Relaxed crystal structures

KMnPO4 (P-1), relaxed in r2SCAN+U:
{"group": "P-1", "cell": {"a": 5.49, "b": 8.647, "c": 8.846, "alpha": 87.6, "beta": 89.26, "gamma": 87.82}, "sites": [["K", "2i", 0.2175, 0.0079, 0.1702], ["K", "2i", 0.2387, 0.502, 0.3196], ["Mn", "2i", 0.2759, 0.6756, 0.8951], ["Mn", "2i", 0.312, 0.1552, 0.5816], ["P", "2i", 0.2174, 0.7974, 0.5546], ["P", "2i", 0.23, 0.2996, 0.9069], ["O", "2i", -0.0025, 0.7201, 0.4883], ["O", "2i", 0.0392, 0.7413, 0.0627], ["O", "2i", 0.1737, 0.8282, 0.7234], ["O", "2i", 0.2405, 0.4582, 0.8222], ["O", "2i", 0.2641, 0.9531, 0.4667], ["O", "2i", 0.3523, 0.1727, 0.8112], ["O", "2i", 0.3619, 0.3019, 0.0606], ["O", "2i", 0.4491, 0.6941, 0.5328]]}
